Relaxed structures from a DFT study of a free-standing 0.94 nm diameter [111] nanowire of TiN (Fm-3m); 54 atoms per repeat

They can include metastable forms, forms that only their symmetry keeps from distorting, and reference structures, such as a clean host or a free molecule. Many lattices were held, and may come from another functional.

A wire (27 N and 27 Ti atoms), relaxed in PBEsol:
54
Lattice="7.3346 0 0 0 19.7 0 0 -9.85 17.0607" pbc="T F F"
N 3.633 4.065 5.1
N 6.146 5.785 5.1
N 1.029 2.461 5.178
Ti 4.631 2.504 5.231
Ti 7.269 4.054 5.23
Ti 2.51 5.795 5.23
Ti 5.148 7.346 5.231
N 1.416 7.389 5.178
Ti 2.341 3.162 6.49
N 6.075 3.182 6.515
N 1.222 4.925 6.512
Ti 0.104 6.688 6.491
N 3.705 6.668 6.515
N 3.667 1.542 6.577
Ti 0 1.618 6.621
Ti 4.89 4.925 6.561
Ti 2.445 8.232 6.621
N 6.112 8.308 6.577
N 1.26 2.308 8.029
Ti 4.993 2.277 8.024
Ti 0 4.065 8.034
N 3.667 4.084 8.045
Ti 2.445 5.786 8.034
N 6.112 5.765 8.045
N 1.185 7.542 8.029
Ti 4.786 7.573 8.024
N 6.306 0.79 8.073
Ti 2.704 0.857 8.084
Ti 7.076 8.993 8.083
N 3.474 9.06 8.073
Ti 0.065 1.631 9.427
Ti 2.38 8.218 9.427
N 3.701 1.524 9.501
Ti 2.445 3.219 9.515
N 6.112 3.177 9.539
N 1.223 4.925 9.501
Ti 4.89 4.925 9.524
Ti 0 6.63 9.515
N 3.667 6.673 9.54
N 6.078 8.326 9.501
Ti 4.825 2.502 10.934
Ti 4.955 7.348 10.934
N 1.188 2.384 10.99
N 3.629 4.051 11.047
N 6.15 5.799 11.048
N 1.256 7.466 10.99
Ti 7.231 4.04 11.077
Ti 2.549 5.81 11.077
Ti 2.186 3.278 12.277
N 5.919 3.254 12.34
Ti 4.889 4.925 12.349
Ti 0.259 6.572 12.277
N 3.861 6.596 12.34
N 1.222 4.925 12.436

A wire (27 N and 27 Ti atoms), relaxed in r2SCAN:
54
Lattice="7.3346 0 0 0 19.7 0 0 -9.85 17.0607" pbc="T F F"
N 3.634 4.065 5.085
N 6.147 5.786 5.083
N 1.042 2.44 5.165
Ti 4.629 2.487 5.2
Ti 7.253 4.021 5.189
Ti 2.529 5.829 5.19
N 1.404 7.41 5.164
Ti 5.154 7.363 5.199
Ti 2.333 3.151 6.466
N 6.076 3.163 6.51
N 1.223 4.925 6.479
Ti 4.891 4.925 6.541
Ti 0.113 6.698 6.466
N 3.704 6.688 6.51
N 3.667 1.53 6.57
Ti 0 1.568 6.592
Ti 2.443 8.283 6.593
N 6.113 8.321 6.571
N 1.258 2.295 8.015
Ti 5.001 2.25 8.027
Ti 0 4.053 8.027
N 3.667 4.085 8.046
Ti 2.445 5.796 8.027
N 6.112 5.765 8.045
N 1.186 7.554 8.014
Ti 4.777 7.601 8.027
Ti 2.706 0.822 8.085
N 6.293 0.767 8.061
Ti 7.075 9.028 8.085
N 3.485 9.082 8.062
Ti 0.081 1.579 9.418
Ti 2.36 8.27 9.418
N 3.701 1.511 9.508
Ti 2.443 3.203 9.525
N 1.222 4.924 9.5
Ti 4.89 4.925 9.536
Ti 0 6.646 9.524
N 6.079 8.339 9.508
N 6.112 3.149 9.556
N 3.667 6.702 9.556
N 1.187 2.37 10.999
Ti 4.806 2.484 10.984
Ti 4.974 7.367 10.984
N 1.255 7.479 10.999
Ti 7.222 4.023 11.098
N 3.63 4.057 11.067
Ti 2.558 5.827 11.1
N 6.149 5.793 11.065
Ti 2.181 3.259 12.307
Ti 0.259 6.591 12.307
N 5.93 3.252 12.365
Ti 4.892 4.926 12.407
N 3.849 6.597 12.364
N 1.221 4.926 12.451

A wire (27 N and 27 Ti atoms, net moment 8.2 μB), relaxed in r2SCAN:
54
Lattice="7.3346 0 0 0 19.7 0 0 -9.85 17.0607" pbc="T F F"
N 3.644 4.068 5.108
N 6.135 5.783 5.107
N 1.049 2.434 5.167
Ti 4.652 2.482 5.22
Ti 7.252 4.004 5.172
Ti 2.53 5.846 5.172
N 1.397 7.417 5.166
Ti 5.125 7.368 5.22
Ti 2.324 3.161 6.444
Ti 0.122 6.69 6.441
N 6.071 3.168 6.517
N 1.223 4.925 6.463
N 3.709 6.682 6.519
Ti 0 1.517 6.563
N 3.667 1.536 6.574
Ti 4.891 4.925 6.581
Ti 2.443 8.334 6.563
N 6.112 8.314 6.573
Ti 5.011 2.236 8.046
N 1.264 2.303 8.015
Ti 0 4.034 8.016
N 3.667 4.092 8.049
Ti 2.444 5.816 8.016
N 6.112 5.758 8.049
N 1.18 7.546 8.014
Ti 4.767 7.617 8.046
Ti 2.683 0.837 8.07
N 6.285 0.766 8.055
Ti 7.099 9.013 8.069
N 3.493 9.085 8.055
Ti 0.083 1.556 9.412
Ti 2.359 8.293 9.413
N 3.69 1.533 9.5
Ti 2.443 3.237 9.505
N 1.222 4.925 9.492
Ti 0 6.612 9.504
N 6.09 8.317 9.499
N 6.112 3.135 9.564
Ti 4.89 4.925 9.559
N 3.667 6.715 9.564
N 1.199 2.389 10.985
Ti 4.805 2.477 11.006
Ti 4.976 7.373 11.005
N 1.245 7.46 10.984
Ti 7.212 3.998 11.103
N 3.626 4.061 11.058
N 6.154 5.788 11.058
Ti 2.568 5.852 11.104
Ti 2.21 3.279 12.301
Ti 0.236 6.569 12.301
N 5.938 3.257 12.37
N 1.223 4.924 12.443
N 3.842 6.593 12.37
Ti 4.891 4.926 12.466
